Relaxed structures from a DFT study of an O vacancy near the interface of amorphous Al2O3 on amorphous InGaZnO4

They can include metastable forms and reference structures, such as a clean host or a free molecule. Learned potentials proposed many of the starting structures, and made any amorphous part.

A reaction's end (Al52Ga20HIn20O157Zn20, charge +1), relaxed in HSE06:
270
Lattice="11 0 0 0 11 0 0 0 25.6374" pbc="T T T"
O 7.575 9.463 0.223
O 0.264 9.906 0.219
Ga 8.301 3.75 0.293
In 2.585 3.954 0.476
O 5.685 7.188 0.614
Zn 6.923 0.232 0.658
Zn 3.546 0.552 0.669
In 9.407 9.076 1.038
Ga 5.684 5.309 1.054
O 8.973 5.326 1.066
In 10.948 6.133 1.145
In 3.574 7.518 1.059
O 1.391 7.71 1.115
O 5.845 3.233 1.163
O 3.833 5.396 1.286
O 3.065 2.219 1.634
O 9.085 2.683 1.605
Zn 10.993 2.891 1.608
O 3.334 9.821 1.589
O 0.393 0.958 1.717
Zn 1.456 9.648 1.812
O 0.912 4.481 2.183
O 5.815 0.294 2.333
O 9.649 7.538 2.513
O 8.792 10.576 2.464
Ga 5.801 2.119 2.556
O 6.374 5.583 2.843
Zn 8.433 5.808 2.912
Ga 10.357 0.3 3.063
O 4.286 7.712 3.067
Ga 2.844 2.03 3.428
Zn 8.842 2.875 3.502
O 0.397 9.732 3.48
In 4.257 9.892 3.467
O 1.053 6.723 3.715
O 7.153 2.074 3.812
O 4.598 2.681 3.873
Ga 10.735 7.985 3.942
Zn 4.984 4.69 3.952
Ga 1.35 4.883 3.961
In 7.359 10.919 4.105
O 2.904 0.368 4.151
O 9.297 4.562 4.254
Zn 2.869 7.131 4.251
In 6.001 7.342 4.273
O 1.647 3.022 4.358
O 6.004 9.402 4.428
O 10.112 1.465 4.467
O 3.209 5.199 4.566
O 7.882 6.923 4.984
Zn 1.589 10.193 5.021
O 2.952 8.843 5.118
Ga 5.714 2.429 5.482
O 6.162 4.236 5.51
O 8.725 10.077 5.473
Zn 0.129 2.965 5.645
O 10.614 8.134 5.739
O 6.59 0.908 5.937
O 0.855 4.917 5.892
In 8.219 5.032 5.926
O 5.067 6.866 6.133
In 9.755 0.545 6.441
In 2.792 4.054 6.367
In 8.629 8.242 6.532
O 4.156 2.35 6.583
Zn 0.265 6.555 6.698
O 0.796 10.749 6.72
In 3.861 8.32 6.91
O 9.749 2.601 7.03
Zn 2.764 0.96 7.071
O 1.505 2.527 7.156
O 4.151 10.421 7.278
Zn 5.622 5.416 7.382
O 9.37 6.335 7.35
O 1.722 7.718 7.604
In 6.367 10.836 7.649
O 7.416 4.452 7.766
O 7.067 8.84 7.809
Ga 0.813 9.326 7.908
O 3.987 4.517 8.008
O 8.439 0.441 8.12
In 8.077 2.569 8.457
Ga 4.416 2.738 8.547
O 6.083 1.901 8.658
O 10.136 9.103 8.68
In 0.245 3.022 8.758
Zn 8.535 5.544 8.98
O 4.191 8.356 9.009
O 3.327 1.194 9.119
Ga 3.882 10.261 9.163
O 5.926 6.122 9.313
O 1.975 9.802 9.343
O 9.427 3.812 9.586
Zn 2.279 7.631 9.553
In 6.283 8.162 9.622
O 10.933 1.171 9.667
O 5.691 10.394 9.78
In 9.363 10.908 9.933
O 1.668 3.911 9.955
Zn 1.653 0.532 10.146
O 8.337 7.059 10.236
Ga 9.982 7.929 10.156
O 4.508 3.437 10.376
Ga 4.708 5.289 10.392
O 0.504 6.979 10.38
Zn 6.144 1.247 10.549
O 8.098 1.484 10.586
O 3.241 6.462 10.763
Ga 2.837 3.021 11.148
O 9.74 9.392 11.33
In 1.218 5.38 11.521
In 9.243 2.873 11.588
O 2.149 1.432 11.742
Zn 7.514 6.264 11.95
O 3.383 9.36 11.918
Ga 4.23 7.556 11.98
O 5.902 8.473 11.95
O 10.953 3.759 12.148
O 5.434 5.891 12.083
O 5.32 1.208 12.258
O 8.105 4.486 12.39
Zn 5.009 10.342 12.437
O 2.785 4.278 12.456
O 10.093 1.257 12.909
Ga 0.951 1.293 13.127
Ga 9.782 8.911 13.112
O 8.293 7.718 13.226
Zn 4.117 5.127 13.45
O 0.547 8.263 13.447
Ga 2.254 9.129 13.362
O 3.325 7.275 13.536
O 0.682 5.612 13.637
Ga 5.821 2.17 13.705
H 5.309 3.685 13.732
Ga 6.689 8.425 13.771
Al 0.14 3.994 13.883
O 7.636 2.383 14.035
O 1.501 10.762 13.965
Al 8.067 4.109 14.083
O 6.24 10.166 14.085
O 1.119 2.634 14.342
O 9.486 9.932 14.586
Al 0.658 6.957 14.673
In 9.247 1.069 14.839
O 9.639 3.929 14.837
O 7.424 5.495 15.002
O 3.08 9.203 15.1
O 5.759 7.594 15.238
O 5.282 1.472 15.376
O 4.155 5.672 15.374
Al 3.648 7.501 15.358
O 10.186 7.203 15.591
Al 1.946 10.425 15.712
Al 6.158 10.947 15.665
O 1.991 6.744 15.765
O 3.085 3.411 15.9
Al 5.838 5.73 15.883
Al 9.837 8.952 16.035
Al 1.416 2.523 16.128
Al 8.614 6.472 16.068
O 7.803 0.286 16.228
Al 2.471 5.043 16.182
O 2.257 0.998 16.335
O 8.196 8.239 16.347
O 10.547 1.887 16.377
O 0.735 4.261 16.401
O 0.456 9.639 16.399
Al 4.58 2.735 16.475
Al 9.911 3.582 16.694
O 5.791 4.068 16.696
O 5.519 9.757 16.79
Al 6.53 8.247 16.939
O 8.112 2.752 17.218
O 8.92 5.101 17.161
O 6.697 6.398 17.342
O 3.978 7.66 17.299
Al 7.316 4.243 17.605
O 2.717 10.134 17.68
Al 7.908 1.117 17.794
O 2.612 5.222 17.931
Al 4.198 9.31 17.866
O 4.296 1.914 17.977
O 1.533 2.528 18.126
Al 0.971 9.555 18.119
Al 2.625 1.024 18.19
Al 2.769 6.887 18.385
O 10.291 3.469 18.535
Al 1.145 4.309 18.548
O 1.384 7.922 18.578
O 10.198 9.063 18.599
O 6.491 0.512 18.66
O 9.348 0.78 18.75
Al 10.899 1.78 18.748
O 6.751 8.487 18.71
O 0.876 0.18 18.867
O 0.096 5.726 18.852
Al 7.211 6.766 19.141
Al 9.457 5.017 19.236
O 7.459 4.705 19.304
O 8.94 6.798 19.324
Al 10.695 7.403 19.282
Al 5.117 1.468 19.51
O 4.562 9.324 19.637
Al 9.492 10.278 19.676
Al 6.388 9.947 19.813
O 3.348 0.824 19.911
O 3.481 6.753 19.99
O 1.846 4.26 20.326
O 5.96 6.364 20.334
O 0.447 1.887 20.507
O 5.99 2.777 20.461
O 8.001 10.165 20.516
Al 0.978 0.169 20.758
Al 6.15 4.599 20.784
Al 4.872 7.743 20.769
O 2.044 9.718 20.846
O 5.586 0.324 20.902
O 9.771 4.691 20.957
O 0.109 7.433 21.004
Al 3.744 10.395 20.984
Al 2.946 5.457 21.052
O 10.438 10.36 21.11
Al 1.309 3.017 21.468
O 6.23 8.759 21.451
O 4.373 4.547 21.621
Al 6.608 1.646 21.823
Al 0.073 5.756 21.826
Al 1.654 8.149 21.776
O 3.639 8.312 22.001
Al 7.601 9.613 22.145
O 8.262 2.339 22.249
O 1.852 6.285 22.163
O 7.181 4.847 22.294
Al 8.862 4.191 22.398
O 2.687 2.446 22.492
O 1.012 0.42 22.561
O 0.468 3.994 22.639
O 3.868 10.936 22.769
Al 4.145 3.348 22.904
Al 10.605 10.22 22.893
O 7.007 0.102 23.016
O 9.06 9.065 23.002
O 5.606 2.373 23.125
O 9.793 5.924 23.096
Al 2.471 0.853 23.314
O 0.753 8.822 23.274
O 5.037 6.472 23.539
Al 4.154 7.938 23.627
Al 6.573 5.763 23.694
Al 5.358 10.852 23.733
Al 9.286 7.448 23.762
Al 8.699 1.715 23.864
O 9.99 0.526 24.182
O 9.315 3.537 24.191
O 7.584 7.157 24.183
O 5.376 9.143 24.237
Al 0.099 3.933 24.323
O 4.063 3.477 24.669
O 2.838 8.056 24.759
O 2.144 0.54 24.971
Al 5.718 2.652 25.014
Al 1.045 8.384 25.008
O 6.683 4.613 25.083
O 5.201 0.817 25.228
O 7.505 1.964 25.174
O 1 5.13 25.22
O 10.267 7.654 25.23
Al 6.562 8.22 25.179
O 0.572 2.57 25.325
Al 0.433 0.742 25.486

A reaction's end (Al52Ga20HIn20O157Zn20, charge +1), relaxed in HSE06:
270
Lattice="11 0 0 0 11 0 0 0 25.6374" pbc="T T T"
O 7.569 9.465 0.213
O 0.257 9.907 0.224
Ga 8.3 3.756 0.297
In 2.585 3.953 0.48
O 5.69 7.2 0.638
Zn 6.921 0.233 0.653
Zn 3.539 0.548 0.661
In 9.398 9.072 1.032
Ga 5.683 5.315 1.056
O 8.977 5.326 1.083
In 10.947 6.134 1.146
In 3.571 7.519 1.056
O 1.386 7.711 1.116
O 5.837 3.228 1.164
O 3.832 5.398 1.287
O 3.061 2.212 1.636
O 9.078 2.681 1.606
Zn 10.988 2.891 1.607
O 3.324 9.823 1.592
O 0.389 0.959 1.718
Zn 1.446 9.644 1.816
O 0.911 4.477 2.188
O 5.813 0.288 2.333
O 9.643 7.543 2.516
O 8.783 10.577 2.456
Ga 5.79 2.114 2.555
O 6.366 5.575 2.85
Zn 8.43 5.81 2.928
Ga 10.348 0.298 3.057
O 4.269 7.709 3.072
Ga 2.837 2.022 3.429
Zn 8.829 2.874 3.5
O 0.389 9.733 3.486
In 4.242 9.885 3.47
O 1.037 6.715 3.725
O 7.14 2.071 3.817
O 4.59 2.674 3.877
Ga 10.725 7.987 3.948
Zn 4.978 4.682 3.954
Ga 1.341 4.875 3.967
In 7.345 10.908 4.094
O 2.896 0.364 4.163
O 9.292 4.551 4.268
Zn 2.854 7.125 4.253
In 5.985 7.333 4.277
O 1.645 3.014 4.369
O 5.989 9.394 4.43
O 10.103 1.462 4.464
O 3.202 5.192 4.566
O 7.869 6.906 4.98
Zn 1.575 10.196 5.032
O 2.931 8.836 5.126
O 8.717 10.056 5.449
Ga 5.721 2.418 5.479
O 6.153 4.23 5.521
Zn 0.12 2.954 5.646
O 10.603 8.124 5.748
O 6.597 0.897 5.942
O 0.852 4.902 5.905
In 8.208 5.017 5.939
O 5.052 6.857 6.138
In 9.731 0.532 6.419
In 2.797 4.037 6.361
In 8.61 8.226 6.524
O 4.165 2.335 6.587
Zn 0.255 6.543 6.704
O 0.769 10.739 6.732
In 3.838 8.309 6.916
O 9.757 2.581 7.044
Zn 2.777 0.942 7.077
O 1.51 2.509 7.167
O 4.139 10.408 7.298
Zn 5.611 5.403 7.387
O 9.357 6.321 7.35
O 1.706 7.7 7.624
In 6.35 10.827 7.655
O 7.412 4.429 7.785
O 7.052 8.828 7.796
Ga 0.804 9.306 7.911
O 3.975 4.497 8.014
O 8.447 0.42 8.113
In 8.078 2.549 8.483
Ga 4.421 2.711 8.553
O 6.084 1.865 8.68
In 0.255 3.045 8.74
O 10.138 9.092 8.71
Zn 8.537 5.531 8.994
O 4.148 8.344 9.007
O 3.31 1.18 9.122
Ga 3.86 10.248 9.198
O 5.908 6.118 9.311
O 1.94 9.822 9.351
O 9.441 3.803 9.592
Zn 2.27 7.62 9.594
In 6.234 8.161 9.602
O 5.692 10.355 9.777
O 10.854 1.282 9.861
In 9.352 10.859 9.916
O 1.608 3.886 10.05
Zn 1.613 0.552 10.139
O 8.349 7.055 10.23
Ga 10.004 7.91 10.195
O 4.505 3.418 10.36
Ga 4.676 5.271 10.378
O 0.522 6.964 10.428
Zn 6.152 1.206 10.589
O 8.108 1.467 10.583
O 3.244 6.442 10.788
Ga 2.851 3.005 11.175
O 9.735 9.38 11.348
In 9.508 2.669 11.502
In 1.256 5.386 11.635
O 2.158 1.41 11.737
Zn 7.427 6.501 11.935
O 3.467 9.338 11.893
O 5.97 8.319 11.984
H 7.013 4.224 12.097
O 5.448 5.777 12.083
Ga 4.267 7.432 12.068
O 5.336 1.197 12.28
O 10.773 3.956 12.316
O 7.91 4.505 12.336
O 2.858 4.26 12.478
Zn 4.989 10.357 12.51
O 10.158 1.156 12.893
Ga 9.825 8.94 13.145
Ga 1.008 1.231 13.152
O 8.338 7.73 13.278
Ga 2.337 9.101 13.364
Zn 4.467 4.492 13.484
O 0.568 8.284 13.461
O 3.253 7.363 13.556
Ga 5.705 2.351 13.691
O 0.811 5.633 13.726
Ga 6.727 8.431 13.829
O 7.627 2.359 13.982
O 1.58 10.724 13.971
Al 0.171 4.057 14.075
Al 8.007 4.07 14.112
O 6.254 10.156 14.084
O 1.111 2.599 14.309
O 9.497 9.951 14.619
Al 0.705 7.011 14.715
In 9.228 1.084 14.819
O 9.571 3.939 14.85
O 7.423 5.504 14.996
O 3.167 9.23 15.144
O 4.149 5.666 15.318
Al 3.671 7.496 15.349
O 5.762 7.59 15.251
O 5.282 1.48 15.376
O 10.207 7.221 15.608
Al 6.159 10.973 15.648
Al 1.996 10.413 15.723
O 2.015 6.804 15.841
O 3.085 3.407 15.886
Al 5.816 5.728 15.868
Al 8.627 6.483 16.049
Al 1.423 2.529 16.095
Al 2.483 5.058 16.113
Al 9.848 8.966 16.07
O 7.801 0.315 16.226
O 0.709 4.276 16.156
O 2.247 1.003 16.335
O 8.193 8.241 16.34
O 10.537 1.903 16.378
O 0.489 9.634 16.39
Al 4.588 2.74 16.456
Al 9.88 3.591 16.687
O 5.781 4.083 16.712
O 5.545 9.772 16.793
Al 6.526 8.244 16.943
O 8.109 2.795 17.228
O 8.931 5.132 17.171
O 6.696 6.388 17.346
O 4.016 7.655 17.312
Al 7.304 4.295 17.607
O 2.732 10.151 17.689
Al 7.901 1.149 17.784
Al 4.209 9.316 17.845
O 2.564 5.21 17.888
O 4.291 1.938 17.973
O 1.528 2.571 18.086
Al 0.987 9.572 18.109
Al 2.629 1.052 18.174
Al 2.754 6.883 18.337
O 10.318 3.503 18.509
Al 1.171 4.314 18.63
O 1.387 7.941 18.585
O 10.194 9.084 18.566
O 6.493 0.54 18.663
O 9.344 0.805 18.739
Al 10.899 1.796 18.706
O 6.753 8.492 18.714
O 0.879 0.203 18.846
O 0.117 5.739 18.874
Al 7.216 6.776 19.144
Al 9.462 5.04 19.223
O 7.468 4.73 19.314
O 8.95 6.821 19.322
Al 10.703 7.425 19.278
Al 5.118 1.499 19.5
O 4.561 9.347 19.628
Al 9.488 10.298 19.657
Al 6.386 9.966 19.8
O 3.335 0.865 19.907
O 3.475 6.745 19.953
O 1.875 4.253 20.347
O 5.961 6.382 20.341
O 0.453 1.911 20.476
O 5.989 2.8 20.464
O 8.001 10.179 20.506
Al 0.983 0.191 20.735
Al 4.859 7.761 20.737
Al 6.154 4.619 20.789
O 2.058 9.743 20.848
O 5.574 0.347 20.893
O 9.774 4.702 20.947
O 0.105 7.461 21.004
Al 3.753 10.441 20.96
Al 2.957 5.479 21.056
O 10.446 10.372 21.086
O 6.215 8.78 21.444
Al 1.308 3.011 21.482
O 4.379 4.57 21.636
Al 6.604 1.661 21.821
Al 0.066 5.775 21.817
Al 1.659 8.165 21.769
O 3.628 8.27 21.996
Al 7.596 9.622 22.132
O 8.263 2.348 22.249
O 1.838 6.289 22.154
O 7.186 4.857 22.3
Al 8.87 4.202 22.393
O 1.002 0.454 22.542
O 2.691 2.455 22.503
O 0.452 3.991 22.638
O 3.864 10.935 22.76
Al 4.146 3.362 22.911
Al 10.605 10.235 22.872
O 6.999 0.108 23.007
O 9.059 9.075 22.986
O 5.607 2.386 23.128
O 9.787 5.934 23.087
Al 2.468 0.853 23.307
O 0.758 8.846 23.269
O 5.036 6.464 23.592
Al 4.148 7.929 23.624
Al 6.578 5.764 23.703
Al 5.353 10.846 23.725
Al 9.283 7.46 23.753
Al 8.698 1.723 23.863
O 9.99 0.531 24.175
O 9.313 3.544 24.198
O 7.584 7.164 24.184
O 5.366 9.139 24.234
Al 0.098 3.931 24.325
O 4.063 3.478 24.676
O 2.831 8.058 24.758
O 2.136 0.532 24.962
Al 5.714 2.646 25.016
Al 1.04 8.393 25.003
O 6.692 4.62 25.098
O 5.196 0.813 25.223
O 7.502 1.962 25.174
O 0.999 5.127 25.224
O 10.266 7.657 25.221
Al 6.552 8.219 25.177
O 0.571 2.567 25.327
Al 0.428 0.74 25.483
